Relaxed structures: R-3m RbTmO2(10-11) on P-4m2 Si3Ge(210) [diamond structure (310)]

4 cells of RbTmO2(10-11) on 2 of Si3Ge(210), with [2-31-1] along [1-20]; the film is strained by +4.4% and +2.4% in the plane and −2.2% along its normal. The learned potential PET-MAD placed the film on the substrate, for up to three pairs of terminations. DFT then relaxed up to 6 Å on each side of the interface, with the rest of the substrate held and the rest of the film rigid, and the same atoms of each slab alone.

The interface (26 Ge, 12 H, 56 O, 28 Rb, 78 Si and 28 Tm atoms), relaxed in r2SCAN+rVV10:
228
Lattice="0 8.6493 0 -10.9919 0 0 0 0 60.48" pbc="T T F"
H -8.513 3.709 7.539
H -3.017 3.709 7.539
H -6.966 5.462 7.971
H -1.47 5.462 7.971
H -10.45 6.645 8.425
H -4.954 6.645 8.425
H -9.943 2.549 8.509
H -4.447 2.549 8.509
H -6.067 0.759 8.62
H -0.571 0.759 8.62
Si -7.999 4.6 8.608
Si -2.503 4.6 8.608
H -7.453 8.232 9.31
H -1.957 8.232 9.31
Ge -10.886 1.829 9.463
Ge -5.39 1.829 9.463
Si -9.601 6.06 9.504
Si -4.105 6.06 9.504
Si -6.899 3.449 10.337
Si -1.403 3.449 10.337
Si -8.303 7.753 10.432
Si -2.807 7.753 10.432
Si -9.597 0.883 11.224
Si -4.101 0.883 11.224
Ge -5.496 5.164 11.217
Ge 0 5.164 11.217
Si -8.243 2.6 12.076
Si -2.747 2.6 12.076
Si -6.894 6.901 12.099
Si -1.398 6.901 12.099
Ge -5.507 0.002 12.945
Ge -0.011 0.002 12.945
Si -9.581 4.33 12.95
Si -4.085 4.33 12.95
Si -6.907 1.734 13.812
Si -1.411 1.734 13.812
Si -8.24 6.053 13.824
Si -2.744 6.053 13.824
Ge -5.496 3.46 14.679
Ge 0 3.46 14.679
Si -9.591 7.784 14.679
Si -4.095 7.784 14.679
Si -8.244 0.865 15.544
Si -2.748 0.865 15.544
Si -6.897 5.19 15.544
Si -1.401 5.19 15.544
Si -9.591 2.595 16.409
Si -4.095 2.595 16.409
Ge -5.496 6.919 16.409
Ge 0 6.919 16.409
Si -6.897 0 17.274
Si -1.401 0 17.274
Si -8.244 4.325 17.274
Si -2.748 4.325 17.274
Ge -5.496 1.73 18.139
Ge 0 1.73 18.139
Si -9.591 6.054 18.139
Si -4.095 6.054 18.139
Si -6.897 3.46 19.003
Si -1.401 3.46 19.003
Si -8.244 7.784 19.003
Si -2.748 7.784 19.003
Si -9.591 0.865 19.868
Si -4.095 0.865 19.868
Ge -5.496 5.19 19.868
Ge 0 5.19 19.868
Si -8.244 2.595 20.733
Si -2.748 2.595 20.733
Si -6.897 6.919 20.733
Si -1.401 6.919 20.733
Ge -5.496 0 21.598
Ge 0 0 21.598
Si -9.591 4.325 21.598
Si -4.095 4.325 21.598
Si -6.897 1.73 22.463
Si -1.401 1.73 22.463
Si -8.244 6.054 22.463
Si -2.748 6.054 22.463
Ge -5.496 3.46 23.328
Ge 0 3.46 23.328
Si -9.591 7.784 23.328
Si -4.095 7.784 23.328
Si -8.244 0.865 24.193
Si -2.748 0.865 24.193
Si -6.897 5.19 24.193
Si -1.401 5.19 24.193
Si -9.591 2.595 25.058
Si -4.095 2.595 25.058
Ge -5.496 6.919 25.058
Ge 0 6.919 25.058
Si -2.783 4.37 25.862
Si -1.428 8.633 25.912
Si -6.882 0.005 25.952
Si -8.22 4.312 25.963
Ge -0.009 1.689 26.743
Si -9.554 6.048 26.824
Si -4.137 6.07 26.782
Ge -5.487 1.751 26.854
Si -1.357 3.512 27.483
Si -2.839 7.858 27.636
Si -8.097 7.662 27.724
Si -6.885 3.477 27.755
Si -9.551 0.694 28.413
Ge -10.978 5.123 28.534
Ge -5.438 5.276 28.631
Si -4.138 0.963 28.682
Si -2.686 2.882 29.253
Si -1.716 6.646 29.324
Si -8.352 2.471 29.355
Ge -0.594 0.173 29.633
Si -6.827 6.895 29.625
Si -3.541 5.038 30.147
Si -10.087 3.759 30.38
Ge -5.328 8.53 30.559
Si -0.898 2.245 30.672
Si -7.11 1.532 31.138
Rb -9.599 6.931 31.21
O -3.936 5.126 31.791
Rb -3.971 2.266 31.909
O -6.631 2.862 32.097
O -8.255 0.872 32.162
O -1.23 7.267 32.466
Tm -3.304 7.084 32.94
Tm -6.082 4.896 32.978
Tm -0.801 0.543 33.145
Tm -8.842 2.805 33.081
O -2.793 0.501 33.842
O -10.837 2.499 33.838
O -8.097 4.775 33.767
O -5.421 6.794 33.782
Rb -10.958 5.504 34.035
Rb -8.161 7.64 34.178
Rb -5.634 1.024 34.265
Rb -2.511 3.477 34.365
O -5.483 4.159 34.914
O -2.809 6.37 34.983
O -8.264 2.089 35.069
O -0.058 8.524 35.078
Tm -4.906 6.234 35.836
Tm -10.391 1.911 35.886
Tm -7.663 4.102 35.877
Tm -2.204 8.395 35.901
O -1.581 1.846 36.631
O -9.799 4.018 36.629
O -7.046 6.153 36.615
O -4.333 8.303 36.627
Rb -7.123 0.526 37.287
Rb -4.375 2.689 37.287
Rb -1.627 4.851 37.287
Rb -9.871 7.013 37.287
O -9.905 1.228 37.938
O -7.157 3.39 37.938
O -4.409 5.553 37.938
O -1.661 7.715 37.938
Tm -1.081 1.247 38.709
Tm -9.325 3.41 38.709
Tm -6.577 5.572 38.709
Tm -3.829 7.734 38.709
O -3.245 1.264 39.481
O -0.497 3.427 39.481
O -8.741 5.589 39.481
O -5.993 7.752 39.481
Rb -6.029 1.974 40.136
Rb -3.281 4.136 40.136
Rb -0.533 6.299 40.136
Rb -8.777 8.461 40.136
O -0.567 0.513 40.786
O -8.811 2.676 40.786
O -6.063 4.838 40.786
O -3.315 7 40.786
Tm -2.734 0.533 41.558
Tm -10.978 2.695 41.558
Tm -8.23 4.857 41.558
Tm -5.482 7.02 41.558
O -4.898 0.55 42.33
O -2.15 2.712 42.33
O -10.394 4.875 42.33
O -7.646 7.037 42.33
Rb -7.682 1.26 42.984
Rb -4.934 3.422 42.984
Rb -2.186 5.584 42.984
Rb -10.43 7.746 42.984
O -10.464 1.961 43.635
O -7.716 4.123 43.635
O -4.968 6.286 43.635
O -2.22 8.448 43.635
Tm -1.64 1.98 44.407
Tm -9.884 4.143 44.407
Tm -7.136 6.305 44.407
Tm -4.388 8.467 44.407
O -3.804 1.998 45.179
O -1.056 4.16 45.179
O -9.3 6.322 45.179
O -6.552 8.485 45.179
Rb -9.336 0.545 45.833
Rb -6.588 2.707 45.833
Rb -3.84 4.87 45.833
Rb -1.092 7.032 45.833
O -1.136 1.377 46.541
O -9.382 3.541 46.535
O -6.632 5.701 46.541
O -3.886 7.865 46.535
Tm -3.31 1.3 47.318
Tm -0.545 3.471 47.322
Tm -8.806 5.625 47.318
Tm -6.041 7.796 47.322
O -5.514 1.289 48.13
O -2.745 3.43 48.087
O -0.018 5.613 48.13
O -8.241 7.755 48.087
Rb -8.325 2.19 49.118
Rb -5.577 4.311 49.059
Rb -2.829 6.514 49.118
Rb -0.081 8.636 49.059
O -2.857 0.7 49.452
O -0.059 2.87 49.464
O -8.353 5.024 49.452
O -5.555 7.195 49.464
Tm -2.285 2.839 50.121
Tm -7.781 7.163 50.121
Tm -5.091 0.762 50.203
Tm -10.587 5.086 50.203
O -7.139 0.429 51.042
O -4.307 2.685 51.026
O -1.643 4.754 51.042
O -9.803 7.01 51.026
Rb -9.229 0.37 52.725
Rb -3.733 4.694 52.725

The strained slab of R-3m RbTmO2(10-11) alone (56 O, 28 Rb and 28 Tm atoms), relaxed in r2SCAN+rVV10:
112
Lattice="0 8.6493 0 -10.9919 0 0 0 0 35.84" pbc="T T F"
Rb -4.413 2.836 7.094
Rb -9.91 7.157 7.097
O -9.429 0.604 8.646
O -6.583 2.864 8.627
O -3.933 4.929 8.646
O -1.088 7.188 8.629
Tm -8.62 2.505 9.438
Tm -3.124 6.83 9.438
Tm -0.444 0.439 9.521
Tm -5.939 4.764 9.521
O -2.647 0.381 10.125
O -10.838 2.554 10.142
O -8.143 4.706 10.126
O -5.342 6.878 10.142
Rb -5.368 1.06 10.485
Rb -2.614 3.278 10.538
Rb -10.864 5.385 10.486
Rb -8.11 7.603 10.539
O -8.211 1.999 11.447
O -2.715 6.324 11.447
O -5.488 4.184 11.489
O -10.984 8.509 11.489
Tm -10.396 1.962 12.243
Tm -7.663 4.115 12.24
Tm -4.9 6.287 12.243
Tm -2.167 8.439 12.24
O -1.553 1.859 12.987
O -9.795 4.018 12.991
O -7.05 6.183 12.986
O -4.299 8.342 12.991
Rb -7.117 0.562 13.658
Rb -4.369 2.725 13.658
Rb -1.621 4.887 13.658
Rb -9.865 7.049 13.658
O -9.899 1.264 14.309
O -7.151 3.426 14.309
O -4.403 5.589 14.309
O -1.655 7.751 14.309
Tm -1.074 1.283 15.081
Tm -9.318 3.446 15.081
Tm -6.57 5.608 15.081
Tm -3.822 7.77 15.081
O -3.239 1.301 15.852
O -0.491 3.463 15.852
O -8.735 5.625 15.852
O -5.987 7.787 15.852
Rb -6.023 2.01 16.507
Rb -3.275 4.172 16.507
Rb -0.527 6.335 16.507
Rb -8.771 8.497 16.507
O -0.561 0.549 17.158
O -8.805 2.712 17.158
O -6.057 4.874 17.158
O -3.309 7.036 17.158
Tm -2.728 0.569 17.929
Tm -10.972 2.731 17.929
Tm -8.224 4.893 17.929
Tm -5.476 7.056 17.929
O -4.892 0.586 18.701
O -2.144 2.748 18.701
O -10.388 4.911 18.701
O -7.64 7.073 18.701
Rb -7.676 1.296 19.356
Rb -4.928 3.458 19.356
Rb -2.18 5.62 19.356
Rb -10.424 7.782 19.356
O -10.458 1.997 20.006
O -7.71 4.16 20.006
O -4.962 6.322 20.006
O -2.214 8.484 20.006
Tm -1.633 2.016 20.778
Tm -9.877 4.179 20.778
Tm -7.129 6.341 20.778
Tm -4.381 8.503 20.778
O -3.798 2.034 21.55
O -1.05 4.196 21.55
O -9.294 6.358 21.55
O -6.546 8.521 21.55
Rb -9.33 0.581 22.204
Rb -6.582 2.743 22.204
Rb -3.834 4.905 22.204
Rb -1.086 7.068 22.204
O -1.13 1.413 22.912
O -9.376 3.577 22.906
O -6.626 5.737 22.912
O -3.88 7.901 22.906
Tm -3.303 1.336 23.689
Tm -0.539 3.508 23.693
Tm -8.799 5.661 23.689
Tm -6.035 7.832 23.693
O -5.508 1.325 24.501
O -2.739 3.466 24.458
O -0.012 5.649 24.501
O -8.235 7.791 24.458
Rb -0.075 0.023 25.43
Rb -5.571 4.348 25.43
Rb -8.319 2.226 25.489
Rb -2.823 6.55 25.489
O -2.851 0.736 25.823
O -0.052 2.906 25.835
O -8.347 5.06 25.823
O -5.548 7.231 25.835
Tm -2.279 2.875 26.492
Tm -7.775 7.199 26.492
Tm -5.085 0.798 26.575
Tm -10.581 5.122 26.575
O -7.133 0.465 27.414
O -4.301 2.721 27.398
O -1.637 4.79 27.414
O -9.797 7.046 27.398
Rb -9.222 0.406 29.096
Rb -3.726 4.73 29.096
